Relaxed structures from a DFT study of C on O's site next to a vacancy of O in Ga2O3 (C2/m)

They can include metastable forms and reference structures, such as a clean host or a free molecule. Learned potentials proposed many of the starting structures, and made any amorphous part.

A periodic cell (CGa68O100, charge +2), relaxed in HSE06:
169
Lattice="-3.3664 -4.563 -11.2802 -1.3865 -12.168 5.6401 -10.8923 6.084 -5.6401" pbc="T T T"
Ga -13.551 1.502 -15.258
O -13.072 -4.55 -13.5
O -13.081 -1.47 -13.464
O -13.103 1.485 -13.457
Ga -10.243 -3.03 -12.935
O -9.235 -4.542 -12.642
O -9.229 -1.561 -12.5
Ga -13.403 -6.092 -12.342
Ga -13.405 -3.041 -12.338
O -11.541 -6.095 -11.642
O -5.416 -4.567 -11.639
O -11.563 -3.024 -11.607
O -13.58 -7.634 -10.916
O -7.472 -6.092 -10.916
O -13.588 -4.562 -10.927
O -7.45 -3.067 -10.882
O -13.513 -1.431 -10.927
C -9.848 1.427 -10.612
Ga -11.731 -10.648 -10.302
Ga -11.706 -7.638 -10.223
Ga -5.582 -6.098 -10.235
Ga -11.716 -4.637 -10.222
Ga -5.546 -3.072 -10.222
Ga -11.761 1.603 -10.16
Ga -11.732 -1.686 -10.051
O -9.798 -7.624 -9.907
O -3.669 -6.094 -9.875
O -9.812 -4.603 -9.893
O -9.841 -1.62 -9.879
Ga -8.888 -0.028 -9.737
Ga -8.806 -9.133 -9.626
Ga -8.806 -6.111 -9.608
Ga -8.805 -3.1 -9.597
O -11.94 -12.143 -9.068
O -5.946 -7.632 -9.088
O -12.062 -6.136 -9.061
O -5.934 -4.577 -9.085
O -5.867 -1.541 -9.081
O -12.019 -0.047 -9.107
O -12.095 3.082 -9.056
O -12.011 -9.184 -9.046
O -12.116 -3.16 -8.997
O -8.414 -0.014 -7.939
O -8.839 -12.069 -7.85
O -8.448 -9.168 -7.823
O -8.351 -6.109 -7.832
O -8.334 -3.074 -7.834
Ga -10.794 -12.154 -7.694
Ga -5.36 -10.648 -7.316
Ga -11.71 -9.083 -7.264
Ga -5.514 -7.642 -7.318
Ga -11.608 -6.101 -7.284
Ga -5.532 -4.545 -7.312
Ga -5.444 -1.519 -7.297
Ga -11.585 -0.024 -7.305
Ga -11.604 3.055 -7.283
Ga -11.582 -3.085 -7.234
O -10.611 1.517 -7.11
O -4.412 -12.18 -7.026
O -4.424 -9.099 -7.022
O -10.629 -7.632 -6.987
O -4.579 -6.09 -7.025
O -10.598 -4.6 -6.989
O -4.48 -3.066 -7.008
O -10.608 -1.549 -7.02
O -10.62 4.569 -6.997
Ga -8.688 1.5 -6.764
Ga -8.713 -7.606 -6.663
Ga -2.76 -6.082 -6.743
Ga -8.698 -4.581 -6.664
Ga -2.584 -3.005 -6.726
Ga -8.682 -1.525 -6.727
Ga -8.668 -13.773 -6.574
Ga -8.549 -10.588 -6.558
O -10.861 -10.657 -6.468
O -6.782 -13.685 -6.038
O -6.726 -10.672 -6.039
O -13.063 -8.977 -6.048
O -6.81 -7.628 -6.001
O -12.963 -6.049 -6.004
O -6.82 -4.567 -5.986
O -6.805 -1.511 -6.023
O -6.811 1.533 -6.043
O -8.773 -12.206 -5.295
O -8.805 -9.123 -5.267
O -8.859 -6.097 -5.264
O -2.651 -4.657 -5.292
O -8.852 -3.04 -5.279
O -2.76 -1.489 -5.278
O -8.848 0.013 -5.322
O -8.852 3.057 -5.295
Ga -6.977 3.029 -4.653
Ga -6.918 -12.185 -4.57
Ga -6.921 -9.092 -4.562
Ga -13.136 -7.553 -4.604
Ga -6.963 -6.072 -4.59
Ga -6.971 -3.036 -4.592
Ga -6.97 0.008 -4.607
O -5.029 -15.23 -4.264
O -5.019 -12.165 -4.305
O -4.997 -9.102 -4.297
O -11.225 -7.585 -4.273
O -5.028 -6.077 -4.295
O -11.202 -4.549 -4.254
O -5.038 -3.047 -4.29
O -11.167 -1.515 -4.264
O -5.067 0.022 -4.263
O -11.169 1.524 -4.279
Ga -10.314 -9.194 -4.088
Ga -4.051 -13.692 -4.008
Ga -4.039 -10.644 -3.989
Ga -4.026 -7.579 -3.992
Ga -10.221 -6.087 -3.98
Ga -4.051 -4.558 -3.99
Ga -10.183 -3.045 -3.977
Ga -4.086 -1.505 -3.978
Ga -10.169 0.004 -4
Ga -10.182 3.043 -3.983
O -7.235 -10.635 -3.455
O -7.266 -7.586 -3.434
O -7.288 -4.56 -3.431
O -7.293 -1.511 -3.443
O -7.305 1.548 -3.441
O -9.818 -9.156 -2.293
O -3.638 -13.669 -2.231
O -3.615 -10.645 -2.209
O -3.569 -7.595 -2.219
O -9.74 -6.092 -2.208
O -3.573 -4.554 -2.221
O -9.71 -3.052 -2.207
O -3.618 -1.516 -2.205
O -3.615 1.535 -2.187
Ga -6.82 -10.633 -1.668
Ga -6.824 -7.591 -1.668
Ga -6.831 -4.558 -1.661
Ga -6.829 -1.513 -1.666
O -5.86 -12.161 -1.371
O -5.84 -9.108 -1.354
O -5.835 -6.077 -1.358
O -11.981 -4.569 -1.369
O -5.848 -3.038 -1.374
Ga -3.921 -9.129 -1.07
Ga -10.091 -7.632 -1.106
Ga -3.914 -6.068 -1.071
Ga -10.074 -4.571 -1.058
Ga -3.954 -12.157 -1.046
Ga -3.941 -3.038 -1.048
Ga -3.948 -0.015 -1.042
O -8.193 -7.624 -0.398
O -2.028 -6.08 -0.366
O -8.178 -4.579 -0.361
O -2.051 -3.046 -0.355
O -2.05 -9.12 -0.338
O -4.064 -7.589 0.337
O -4.113 -10.619 0.369
O -10.233 -6.105 0.37
O -4.098 -4.579 0.358
Ga -2.175 -7.599 1.047
Ga -2.202 -4.571 1.036
Ga -2.228 -10.626 1.062
O -6.444 -9.115 1.402
O -6.453 -6.082 1.371
Ga -5.433 -7.593 1.519
Ga -5.442 -10.645 1.671
O -2.579 -12.14 2.215
O -2.585 -9.089 2.221
O -2.552 -6.09 2.215
Ga -2.096 -12.162 3.982
Ga -2.05 -9.128 3.973

A periodic cell (CGa68O100), relaxed in HSE06:
169
Lattice="-3.3664 -4.563 -11.2802 -1.3865 -12.168 5.6401 -10.8923 6.084 -5.6401" pbc="T T T"
Ga -13.444 1.507 -15.103
O -13.109 -4.556 -13.482
O -13.144 -1.501 -13.495
O -13.089 1.497 -13.374
Ga -10.217 -3.038 -12.933
Ga -10.213 -0.005 -12.942
O -9.214 -1.522 -12.659
O -9.229 -4.559 -12.65
Ga -13.45 -6.071 -12.311
Ga -13.442 -3.043 -12.331
Ga -13.467 -0.034 -12.256
O -11.558 -6.077 -11.619
O -11.566 -3.034 -11.649
O -11.544 -0.034 -11.629
O -5.437 -4.572 -11.546
O -13.603 -7.615 -10.92
O -7.492 -6.086 -10.91
O -13.614 -4.573 -10.914
O -7.48 -3.051 -10.913
O -13.62 -1.531 -10.907
Ga -11.688 -10.642 -10.25
Ga -11.73 -7.589 -10.187
Ga -5.648 -6.09 -10.182
Ga -11.732 -4.584 -10.197
Ga -5.649 -3.053 -10.173
Ga -11.705 -1.53 -10.236
Ga -11.697 1.491 -10.229
O -3.638 -6.005 -9.992
O -9.809 -7.623 -9.912
O -9.812 -4.565 -9.918
O -9.792 -1.529 -9.911
O -9.772 1.503 -9.91
Ga -8.796 -9.124 -9.619
Ga -8.85 -6.091 -9.609
Ga -8.827 -3.055 -9.614
Ga -8.792 -0.018 -9.623
O -12.112 -12.136 -9.072
O -12.084 -9.152 -9.084
O -5.884 -7.614 -9.07
O -12.047 -3.036 -9.085
O -5.861 -1.527 -9.061
O -12.037 -0.006 -9.067
O -11.999 3.077 -9.114
O -12.029 -6.09 -9.027
O -5.958 -4.578 -9.032
O -8.318 -12.185 -7.853
O -8.321 -9.14 -7.852
O -8.33 -6.093 -7.855
O -8.328 -3.043 -7.852
O -8.333 0 -7.848
Ga -5.442 -10.676 -7.308
Ga -11.558 -9.145 -7.324
Ga -5.457 -7.633 -7.282
Ga -5.497 -4.594 -7.264
Ga -11.548 -3.024 -7.326
Ga -5.414 -1.515 -7.27
Ga -11.567 0.028 -7.296
Ga -11.601 3.099 -7.33
Ga -11.655 -6.088 -7.174
O -10.559 4.599 -7.055
O -4.469 -12.209 -7.039
O -10.579 -10.673 -7.03
O -4.463 -9.148 -7.014
O -10.575 -7.631 -7.039
O -4.478 -6.101 -7.018
O -10.576 -4.547 -7.037
O -4.501 -3.086 -7.031
O -10.575 -1.495 -7.024
O -10.6 1.57 -7.03
Ga -8.68 -13.699 -6.694
Ga -8.666 -10.662 -6.697
Ga -8.69 -7.613 -6.696
Ga -8.699 -4.573 -6.695
Ga -8.665 -1.521 -6.694
Ga -8.681 1.512 -6.68
Ga -2.611 -3.05 -6.621
O -6.783 -13.735 -6.015
O -6.783 -10.675 -6.011
O -12.913 -9.233 -6.036
O -6.806 -7.617 -6.004
O -6.829 -4.578 -5.981
O -6.783 -1.509 -5.999
O -6.787 1.523 -5.989
C -13.016 -6.09 -5.797
O -8.83 -12.199 -5.278
O -8.826 -9.167 -5.285
O -8.863 -6.093 -5.288
O -8.838 -3.012 -5.286
O -8.848 0.021 -5.281
O -8.85 3.058 -5.281
O -2.723 -4.614 -5.235
O -2.818 -1.7 -5.242
Ga -12.993 -7.729 -4.788
Ga -6.943 -12.178 -4.606
Ga -6.961 -9.137 -4.593
Ga -6.992 -6.084 -4.588
Ga -6.989 -3.041 -4.578
Ga -6.96 0.011 -4.591
Ga -6.987 3.052 -4.575
O -5.027 -15.331 -4.402
O -5.038 -12.197 -4.301
O -5.059 -9.128 -4.295
O -5.073 -6.089 -4.269
O -11.167 -1.495 -4.274
O -11.175 1.545 -4.284
O -11.115 -7.646 -4.183
O -11.125 -4.517 -4.197
O -5.105 -3.074 -4.235
O -5.059 0.008 -4.242
Ga -4.082 -13.738 -4.016
Ga -4.079 -10.655 -3.988
Ga -10.14 -9.163 -3.967
Ga -4.083 -7.609 -3.974
Ga -10.2 -6.077 -3.974
Ga -4.081 -4.573 -3.965
Ga -10.155 -3 -3.968
Ga -4.114 -1.548 -3.972
Ga -10.186 0.024 -3.979
Ga -10.207 3.072 -3.998
O -7.273 -10.667 -3.433
O -7.322 -7.607 -3.442
O -7.34 -4.564 -3.422
O -7.315 -1.506 -3.428
O -7.323 1.531 -3.425
O -3.686 -13.78 -2.243
O -3.65 -10.6 -2.227
O -9.673 -9.156 -2.193
O -3.635 -7.585 -2.204
O -9.678 -6.078 -2.2
O -3.601 -4.547 -2.197
O -9.674 -2.995 -2.198
O -3.593 -1.508 -2.205
O -3.59 1.507 -2.212
Ga -6.858 -7.576 -1.672
Ga -6.839 -4.546 -1.661
Ga -6.822 -10.653 -1.649
Ga -6.865 -1.511 -1.65
O -5.898 -9.094 -1.379
O -5.86 -6.065 -1.369
O -11.933 -4.572 -1.444
O -5.858 -3.024 -1.37
O -5.813 -12.164 -1.349
Ga -3.87 -12.173 -1.052
Ga -10.018 -7.625 -1.094
Ga -10.002 -4.523 -1.096
Ga -3.952 0 -1.066
Ga -3.991 -9.107 -1.047
Ga -3.939 -6.07 -1.044
Ga -3.941 -3.028 -1.042
O -2.025 -9.012 -0.421
O -8.19 -7.57 -0.351
O -2.03 -6.049 -0.372
O -8.179 -4.57 -0.352
O -2.034 -3.004 -0.369
O -10.324 -6.079 0.336
O -4.195 -10.45 0.385
O -4.097 -7.547 0.364
O -4.088 -4.539 0.364
Ga -2.124 -10.517 0.831
Ga -2.193 -7.574 1.026
Ga -2.193 -4.558 1.028
O -6.49 -9.08 1.415
O -6.427 -6.077 1.382
Ga -5.49 -10.607 1.655
Ga -5.434 -7.599 1.656
O -2.5 -9.151 2.148
O -2.527 -6.075 2.196
Ga -2.104 -9.17 3.932
Ga -1.695 -12.14 4.967

A periodic cell (CGa68O100, charge -2), relaxed in HSE06:
169
Lattice="-3.3664 -4.563 -11.2802 -1.3865 -12.168 5.6401 -10.8923 6.084 -5.6401" pbc="T T T"
Ga -13.541 1.509 -15.259
O -13.097 -4.573 -13.482
O -13.06 -1.515 -13.493
O -13.091 1.523 -13.483
Ga -10.213 -2.941 -12.95
Ga -10.146 0.261 -12.924
O -9.283 -1.395 -12.748
O -9.251 -4.503 -12.648
Ga -13.435 -6.096 -12.316
Ga -13.4 -3.032 -12.329
Ga -13.401 0 -12.327
O -11.556 -6.087 -11.634
O -5.407 -4.613 -11.649
O -11.551 -3.048 -11.64
O -11.555 0.01 -11.617
O -13.62 -7.607 -10.917
O -7.476 -6.106 -10.899
O -13.616 -4.581 -10.909
O -7.469 -3.143 -10.87
O -13.585 -1.515 -10.922
Ga -5.564 -3.05 -10.259
Ga -11.733 -10.654 -10.242
Ga -11.728 -7.628 -10.212
Ga -5.566 -6.086 -10.233
Ga -11.727 -4.577 -10.22
Ga -11.704 -1.511 -10.233
Ga -11.737 1.527 -10.227
O -9.803 -7.627 -9.911
O -3.643 -6.095 -9.907
O -9.818 -4.582 -9.893
O -9.84 -1.542 -9.862
O -9.854 1.555 -9.913
Ga -8.785 0.011 -9.698
Ga -8.827 -9.152 -9.611
Ga -8.826 -6.1 -9.612
Ga -8.826 -3.047 -9.621
O -12.067 -12.152 -9.095
O -12.055 -9.14 -9.087
O -5.901 -7.61 -9.068
O -12.052 -6.111 -9.065
O -5.879 -4.582 -9.068
O -12.075 -3.06 -9.074
O -12.083 0.001 -9.058
O -12.098 3.055 -9.057
O -5.865 -1.591 -9.014
O -8.181 -12.168 -8
O -8.457 -9.201 -7.815
O -8.395 -6.131 -7.832
O -8.382 -3.07 -7.835
O -8.423 -0.01 -7.847
Ga -5.348 -10.621 -7.329
Ga -11.544 -9.404 -7.288
Ga -5.429 -7.596 -7.293
Ga -11.589 -6.195 -7.291
Ga -5.426 -4.567 -7.297
Ga -11.586 -3.094 -7.311
Ga -5.425 -1.534 -7.256
Ga -11.574 -0.02 -7.306
Ga -11.595 3.035 -7.3
O -4.441 -12.185 -7.033
O -4.384 -9.085 -7.049
O -10.646 -7.746 -7.004
O -4.429 -6.082 -7.01
O -10.623 -4.632 -7.013
O -4.442 -3.055 -6.964
O -10.622 -1.559 -6.993
O -10.613 1.516 -7.001
O -10.6 4.552 -7.015
Ga -8.705 -13.587 -6.663
Ga -8.444 -10.741 -6.67
Ga -8.731 -7.649 -6.652
Ga -8.703 -4.59 -6.684
Ga -2.525 -3.034 -6.69
Ga -8.699 -1.526 -6.708
Ga -8.687 1.509 -6.71
O -6.643 -10.429 -6.061
O -6.717 -13.858 -6.022
O -12.961 -9.103 -5.991
O -6.781 -7.55 -6.022
O -12.944 -6.09 -6.005
O -6.791 -4.558 -6.015
O -6.802 -1.525 -5.996
O -6.802 1.518 -6.005
C -8.814 -12.122 -5.362
O -8.856 -6.064 -5.275
O -2.719 -4.552 -5.267
O -8.852 -3.047 -5.274
O -2.726 -1.498 -5.266
O -8.85 -0.007 -5.274
O -8.846 3.041 -5.292
O -8.815 -8.995 -5.214
Ga -6.925 -9.093 -4.598
Ga -13.104 -7.616 -4.601
Ga -6.943 -6.069 -4.616
Ga -6.966 -3.027 -4.596
Ga -6.967 0.014 -4.593
Ga -6.971 3.059 -4.572
Ga -7.069 -12.181 -4.491
O -5.025 -15.238 -4.262
O -5.1 -12.166 -4.281
O -5.005 -9.085 -4.269
O -11.199 -7.598 -4.252
O -5.024 -6.058 -4.27
O -11.179 -4.566 -4.278
O -5.051 -3.018 -4.253
O -11.173 -1.519 -4.273
O -5.052 0.018 -4.258
O -11.163 1.526 -4.272
Ga -4.099 -13.683 -3.995
Ga -4.099 -10.65 -3.992
Ga -10.197 -9.132 -4
Ga -4.024 -7.574 -3.985
Ga -10.197 -6.089 -3.982
Ga -4.053 -4.534 -3.974
Ga -10.196 -3.044 -3.98
Ga -4.059 -1.498 -3.964
Ga -10.184 0 -3.978
Ga -10.17 3.041 -3.979
O -7.207 -10.567 -3.385
O -7.243 -7.562 -3.435
O -7.281 -4.549 -3.443
O -7.301 -1.507 -3.43
O -7.321 1.527 -3.445
O -3.636 -13.672 -2.214
O -3.627 -10.647 -2.211
O -9.747 -9.136 -2.216
O -3.579 -7.58 -2.212
O -9.714 -6.096 -2.218
O -3.614 -4.531 -2.191
O -9.722 -3.048 -2.21
O -3.632 -1.489 -2.183
O -3.658 1.566 -2.175
Ga -6.822 -7.577 -1.662
Ga -6.836 -4.537 -1.664
Ga -6.847 -1.473 -1.653
Ga -6.81 -10.612 -1.617
O -5.839 -6.052 -1.36
O -11.952 -4.592 -1.411
O -5.865 -3.008 -1.365
O -5.855 -12.158 -1.336
O -5.823 -9.086 -1.343
Ga -3.915 -9.112 -1.062
Ga -10.068 -7.618 -1.064
Ga -10.067 -4.575 -1.057
Ga -3.942 -12.162 -1.039
Ga -3.92 -6.067 -1.049
Ga -3.952 -3.016 -1.025
Ga -3.963 0.042 -1.019
O -2.041 -9.14 -0.378
O -8.181 -7.603 -0.39
O -2.032 -6.072 -0.371
O -8.189 -4.56 -0.38
O -2.047 -3.045 -0.357
O -4.071 -7.593 0.326
O -10.243 -6.093 0.339
O -4.099 -10.639 0.378
O -4.1 -4.565 0.385
Ga -2.204 -10.655 1.04
Ga -2.197 -7.603 1.045
Ga -2.189 -4.555 1.037
O -6.439 -9.128 1.328
O -6.45 -6.1 1.358
Ga -5.437 -7.615 1.596
Ga -5.445 -10.63 1.684
O -2.552 -12.168 2.206
O -2.497 -9.132 2.185
O -2.485 -6.07 2.189
Ga -2.085 -12.178 3.982
Ga -2.074 -9.151 3.974

A periodic cell (CGa68O100, charge +2), relaxed in DD-r2SCAN (26.5% exact exchange):
169
Lattice="-3.3153 -4.5262 -11.2031 -1.3831 -12.0698 5.6015 -10.7797 6.0349 -5.6015" pbc="T T T"
Ga -13.392 1.492 -15.152
O -12.918 -4.511 -13.406
O -12.926 -1.458 -13.371
O -12.947 1.475 -13.365
Ga -10.133 -3.004 -12.845
O -9.126 -4.503 -12.557
O -9.124 -1.545 -12.415
Ga -13.255 -6.041 -12.255
Ga -13.258 -3.015 -12.251
O -11.41 -6.044 -11.557
O -5.344 -4.528 -11.556
O -11.433 -3 -11.521
O -13.445 -4.523 -10.855
O -13.368 -1.415 -10.854
O -13.437 -7.57 -10.845
O -7.386 -6.041 -10.845
O -7.364 -3.04 -10.812
C -9.738 1.414 -10.528
Ga -11.603 -10.559 -10.232
Ga -11.58 -7.574 -10.154
Ga -5.514 -6.046 -10.165
Ga -11.59 -4.596 -10.151
Ga -5.479 -3.044 -10.153
Ga -11.641 1.594 -10.091
Ga -11.604 -1.668 -9.983
O -9.691 -7.561 -9.836
O -3.62 -6.044 -9.803
O -9.704 -4.563 -9.82
O -9.732 -1.606 -9.804
Ga -8.777 -0.03 -9.664
Ga -8.702 -9.057 -9.559
Ga -8.701 -6.06 -9.541
Ga -8.699 -3.075 -9.53
O -11.822 -12.044 -9.006
O -11.889 -9.108 -8.984
O -5.885 -7.568 -9.025
O -11.941 -6.084 -8.998
O -5.872 -4.538 -9.022
O -5.805 -1.527 -9.018
O -11.897 -0.041 -9.044
O -11.975 3.061 -8.993
O -11.995 -3.13 -8.935
O -8.311 -0.012 -7.88
O -8.736 -11.975 -7.793
O -8.353 -9.093 -7.768
O -8.251 -6.057 -7.777
O -8.233 -3.047 -7.779
Ga -10.685 -12.05 -7.64
Ga -5.306 -10.558 -7.263
Ga -5.456 -7.576 -7.268
Ga -5.474 -4.506 -7.262
Ga -11.469 -0.02 -7.255
Ga -11.589 -9.01 -7.214
Ga -11.493 -6.049 -7.234
Ga -11.465 -3.057 -7.185
Ga -5.387 -1.505 -7.246
Ga -11.488 3.034 -7.233
O -10.496 1.509 -7.064
O -4.358 -12.078 -6.98
O -4.37 -9.021 -6.975
O -4.521 -6.038 -6.98
O -4.425 -3.04 -6.962
O -10.495 -1.533 -6.974
O -10.506 4.536 -6.951
O -10.516 -7.567 -6.939
O -10.485 -4.56 -6.943
Ga -2.715 -6.03 -6.696
Ga -2.548 -2.978 -6.678
Ga -8.589 -1.511 -6.677
Ga -8.594 1.492 -6.711
Ga -8.62 -7.541 -6.615
Ga -8.604 -4.541 -6.617
Ga -8.576 -13.657 -6.532
Ga -8.47 -10.501 -6.509
O -10.732 -10.565 -6.432
O -6.707 -13.573 -5.992
O -6.657 -10.581 -5.993
O -12.927 -8.902 -6.002
O -6.735 -7.563 -5.956
O -12.83 -5.997 -5.958
O -6.729 -1.497 -5.975
O -6.734 1.523 -5.996
O -6.744 -4.527 -5.94
O -8.684 -12.107 -5.258
O -2.622 -4.616 -5.259
O -8.76 0.016 -5.286
O -8.764 3.033 -5.262
O -8.717 -9.044 -5.229
O -8.77 -6.044 -5.23
O -8.765 -3.012 -5.245
O -2.729 -1.474 -5.245
Ga -13.008 -7.488 -4.572
Ga -6.892 -6.021 -4.558
Ga -6.9 -3.009 -4.56
Ga -6.9 0.01 -4.574
Ga -6.905 3.006 -4.619
Ga -6.848 -12.084 -4.538
Ga -6.852 -9.017 -4.531
O -4.967 -12.064 -4.273
O -4.945 -9.027 -4.266
O -4.977 -6.026 -4.263
O -4.987 -3.019 -4.257
O -4.977 -15.105 -4.232
O -11.115 -7.521 -4.238
O -11.093 -4.51 -4.22
O -11.059 -1.501 -4.23
O -5.016 0.024 -4.231
O -11.061 1.513 -4.244
Ga -10.203 -9.115 -4.053
Ga -4.003 -13.579 -3.98
Ga -3.991 -10.556 -3.96
Ga -3.978 -7.516 -3.966
Ga -10.114 -6.035 -3.951
Ga -4.004 -4.518 -3.962
Ga -10.063 0.005 -3.97
Ga -10.075 3.02 -3.953
Ga -10.078 -3.018 -3.948
Ga -4.037 -1.49 -3.949
O -7.17 -10.547 -3.429
O -7.2 -7.522 -3.409
O -7.223 -4.52 -3.407
O -7.229 -1.496 -3.418
O -7.239 1.537 -3.416
O -9.711 -9.078 -2.274
O -3.594 -13.556 -2.215
O -3.571 -10.557 -2.193
O -3.524 -7.531 -2.205
O -9.636 -6.039 -2.193
O -3.529 -4.515 -2.207
O -9.608 -3.024 -2.191
O -3.573 -1.501 -2.189
O -3.575 1.526 -2.172
Ga -6.759 -10.544 -1.656
Ga -6.762 -7.527 -1.655
Ga -6.768 -1.499 -1.654
Ga -6.77 -4.519 -1.65
O -5.802 -12.061 -1.363
O -5.777 -6.025 -1.351
O -11.864 -4.529 -1.362
O -5.789 -3.011 -1.367
O -5.782 -9.032 -1.347
Ga -3.881 -9.052 -1.061
Ga -9.992 -7.566 -1.095
Ga -3.875 -6.017 -1.063
Ga -3.914 -12.056 -1.037
Ga -9.975 -4.531 -1.049
Ga -3.901 -3.012 -1.04
Ga -3.91 -0.012 -1.034
O -8.113 -7.56 -0.39
O -2.006 -6.027 -0.359
O -8.099 -4.54 -0.355
O -2.029 -9.044 -0.332
O -2.029 -3.019 -0.349
O -4.029 -7.525 0.331
O -4.079 -10.531 0.363
O -10.14 -6.054 0.363
O -4.064 -4.54 0.352
Ga -2.16 -7.534 1.04
Ga -2.187 -4.532 1.03
Ga -2.212 -10.537 1.055
O -6.388 -9.039 1.394
O -6.396 -6.033 1.367
Ga -5.376 -7.531 1.516
Ga -5.392 -10.557 1.66
O -2.569 -12.038 2.201
O -2.577 -9.012 2.208
O -2.544 -6.038 2.203
Ga -2.042 -9.051 3.946
Ga -2.089 -12.06 3.955

A periodic cell (CGa68O100), relaxed in DD-r2SCAN (26.5% exact exchange):
169
Lattice="-3.3153 -4.5262 -11.2031 -1.3831 -12.0698 5.6015 -10.7797 6.0349 -5.6015" pbc="T T T"
Ga -13.272 1.498 -14.994
O -12.951 -4.518 -13.393
O -12.987 -1.488 -13.407
O -12.928 1.484 -13.28
Ga -10.099 -0.004 -12.859
Ga -10.098 -3.013 -12.847
O -9.111 -4.52 -12.569
O -9.101 -1.507 -12.579
Ga -13.298 -6.02 -12.228
Ga -13.289 -3.017 -12.248
Ga -13.314 -0.034 -12.172
O -11.431 -3.01 -11.568
O -11.424 -6.027 -11.538
O -5.358 -4.534 -11.472
O -11.41 -0.035 -11.549
O -13.456 -7.552 -10.853
O -7.402 -6.036 -10.841
O -13.466 -4.535 -10.846
O -7.389 -3.023 -10.845
O -13.473 -1.52 -10.838
Ga -11.559 -10.555 -10.188
Ga -11.576 -1.518 -10.168
Ga -11.568 1.478 -10.162
Ga -11.603 -7.528 -10.121
Ga -5.572 -6.039 -10.118
Ga -11.603 -4.547 -10.13
Ga -5.573 -3.026 -10.109
O -3.58 -5.947 -9.927
O -9.702 -4.528 -9.851
O -9.701 -7.562 -9.845
O -9.682 -1.518 -9.843
O -9.663 1.489 -9.843
Ga -8.689 -9.05 -9.556
Ga -8.718 -3.032 -9.551
Ga -8.685 -0.02 -9.56
Ga -8.743 -6.043 -9.547
O -11.876 3.05 -9.053
O -11.993 -12.034 -9.015
O -11.967 -9.08 -9.026
O -5.814 -7.549 -9.01
O -11.906 -6.041 -8.965
O -5.887 -4.539 -8.975
O -11.925 -3.012 -9.025
O -5.791 -1.514 -9
O -11.912 -0.007 -9.007
O -8.215 -12.086 -7.801
O -8.216 -9.065 -7.802
O -8.226 -6.044 -7.806
O -8.223 -3.018 -7.802
O -8.23 0 -7.798
Ga -5.38 -10.589 -7.261
Ga -11.442 -9.07 -7.278
Ga -11.43 -3 -7.278
Ga -11.481 3.076 -7.284
Ga -5.395 -7.571 -7.235
Ga -5.435 -4.557 -7.219
Ga -5.35 -1.503 -7.222
Ga -11.447 0.028 -7.249
Ga -11.531 -6.038 -7.127
O -4.41 -12.111 -6.996
O -10.464 -10.585 -6.99
O -4.403 -9.074 -6.97
O -10.458 -7.571 -7.001
O -4.418 -6.051 -6.975
O -10.458 -4.509 -6.997
O -4.44 -3.063 -6.988
O -10.458 -1.483 -6.982
O -10.483 1.558 -6.988
O -10.442 4.561 -7.011
Ga -8.569 -10.574 -6.654
Ga -8.592 -7.551 -6.652
Ga -8.599 -4.535 -6.652
Ga -8.566 -1.509 -6.652
Ga -8.583 -13.587 -6.649
Ga -2.568 -3.025 -6.575
Ga -8.584 1.5 -6.637
O -6.702 -13.624 -5.97
O -6.703 -10.588 -5.969
O -12.776 -9.159 -5.993
O -6.727 -7.553 -5.962
O -6.702 -1.496 -5.957
O -6.749 -4.54 -5.939
O -6.707 1.512 -5.947
C -12.876 -6.04 -5.754
O -8.734 -9.092 -5.257
O -8.773 -6.044 -5.259
O -8.745 -2.986 -5.258
O -8.755 0.021 -5.252
O -8.758 3.034 -5.253
O -8.737 -12.1 -5.248
O -2.688 -4.577 -5.203
O -2.784 -1.686 -5.211
Ga -12.862 -7.666 -4.75
Ga -6.869 -12.078 -4.577
Ga -6.885 -9.062 -4.565
Ga -6.918 -6.034 -4.56
Ga -6.913 -3.015 -4.551
Ga -6.887 0.012 -4.562
Ga -6.915 3.028 -4.548
O -4.966 -15.211 -4.373
O -4.982 -12.097 -4.271
O -5.002 -9.053 -4.266
O -11.061 1.535 -4.255
O -11 -7.589 -4.153
O -5.018 -6.038 -4.239
O -11.011 -4.474 -4.167
O -5.049 -3.048 -4.205
O -11.053 -1.479 -4.246
O -5.005 0.01 -4.213
Ga -4.031 -13.626 -3.991
Ga -4.026 -10.568 -3.962
Ga -10.096 -6.027 -3.952
Ga -10.074 0.028 -3.954
Ga -10.097 3.051 -3.974
Ga -10.029 -9.092 -3.944
Ga -4.03 -7.546 -3.949
Ga -4.029 -4.534 -3.939
Ga -10.043 -2.97 -3.944
Ga -4.064 -1.534 -3.945
O -7.203 -10.58 -3.411
O -7.252 -7.546 -3.421
O -7.27 -4.526 -3.401
O -7.245 -1.493 -3.407
O -7.254 1.52 -3.403
O -3.641 -13.668 -2.23
O -3.604 -10.512 -2.213
O -9.564 -9.085 -2.183
O -3.586 -7.521 -2.193
O -9.573 -6.028 -2.192
O -3.552 -4.507 -2.184
O -9.565 -2.967 -2.187
O -3.544 -1.495 -2.193
O -3.542 1.498 -2.201
Ga -6.793 -7.512 -1.664
Ga -6.774 -4.506 -1.653
Ga -6.756 -10.564 -1.639
Ga -6.798 -1.496 -1.641
O -5.835 -9.017 -1.375
O -5.798 -6.013 -1.364
O -11.813 -4.534 -1.437
O -5.796 -2.998 -1.365
O -5.751 -12.064 -1.342
Ga -9.917 -7.565 -1.097
Ga -9.903 -4.484 -1.097
Ga -3.899 0.002 -1.061
Ga -3.829 -12.073 -1.045
Ga -3.945 -9.03 -1.042
Ga -3.895 -6.019 -1.039
Ga -3.897 -3.001 -1.036
O -2.001 -8.936 -0.416
O -2.006 -5.998 -0.368
O -2.008 -2.978 -0.364
O -8.109 -7.507 -0.349
O -8.098 -4.534 -0.349
O -10.237 -6.029 0.32
O -4.158 -10.361 0.377
O -4.059 -7.483 0.356
O -4.05 -4.5 0.356
Ga -2.106 -10.43 0.83
Ga -2.173 -7.509 1.016
Ga -2.172 -4.519 1.019
O -6.433 -9.004 1.406
O -6.369 -6.027 1.373
Ga -5.437 -10.519 1.642
Ga -5.378 -7.536 1.643
O -2.487 -9.072 2.133
O -2.512 -6.023 2.179
Ga -2.093 -9.098 3.902
Ga -1.666 -12.043 4.954
